Relaxed surfaces of ZrPd6Zn (P4/mmm)

Miller indices refer to the conventional cell with roughly a = 5.6 Å, c = 4.0 Å. A slab's termination, or an adsorbate's site, needn't be the most stable one. Unless it was free, the lattice is the bulk crystal's, which may come from another functional.

A (201) slab with OH added as an adsorbate (HOPd48Zn8Zr8), relaxed in r2SCAN with the first 32 atoms held:
66
Lattice="5.6228 9.5772 0 -5.6228 9.5772 0 0 0 21.8639" pbc="T T F"
Pd 0 1.459 6.275
Pd -1.429 3.842 6.313
Pd 1.429 3.842 6.313
Pd -2.811 6.207 6.323
Pd 2.811 6.207 6.323
Pd -4.208 8.628 6.25
Pd -1.415 8.628 6.25
Pd 1.415 8.628 6.25
Pd 4.208 8.628 6.25
Pd 0 11.036 6.275
Pd -1.429 13.419 6.313
Pd 1.429 13.419 6.313
Zr 0 6.22 6.42
Zn -2.811 10.993 6.414
Zn 2.811 10.993 6.414
Zr 0 15.797 6.42
Pd 0 4.615 8.538
Zr 0 9.43 8.474
Pd -4.202 11.805 8.549
Pd -1.421 11.805 8.549
Pd 1.421 11.805 8.549
Pd 4.202 11.805 8.549
Zn -2.811 14.172 8.497
Pd 0 14.193 8.538
Zn 2.811 14.172 8.497
Zr 0 19.007 8.474
Pd -1.416 7 8.568
Pd 1.416 7 8.568
Pd -2.811 9.384 8.559
Pd 2.811 9.384 8.559
Pd -1.416 16.577 8.568
Pd 1.416 16.577 8.568
Pd -1.409 5.382 10.793
Pd 1.412 5.38 10.79
Zn -2.802 7.796 10.849
Pd 0.001 7.756 10.829
Zn 2.803 7.796 10.848
Pd -4.201 10.16 10.813
Pd -1.417 10.16 10.805
Pd 1.418 10.161 10.806
Pd 4.201 10.16 10.813
Pd -2.806 12.579 10.804
Pd 2.808 12.58 10.804
Pd -1.417 14.963 10.787
Pd 1.419 14.963 10.787
Pd 0 17.351 10.823
Zr 0 2.973 10.881
Zr 0 12.537 10.887
Zr 0.001 15.737 12.936
Pd -2.827 6.189 13.003
Pd 2.826 6.189 13.001
Pd -4.201 8.547 13.05
Pd 4.202 8.547 13.05
Pd -1.448 8.577 13.019
Pd 1.449 8.578 13.019
Zn -2.807 10.973 12.955
Zn 2.808 10.973 12.954
Pd 0 1.345 13.084
Pd -1.431 3.732 13.085
Pd 1.432 3.732 13.085
Pd 0 10.938 13.089
Pd -1.411 13.343 13.118
Pd 1.411 13.342 13.117
Zr 0.002 6.175 13.221
O -0.014 6.146 15.138
H -0.05 6.195 16.091
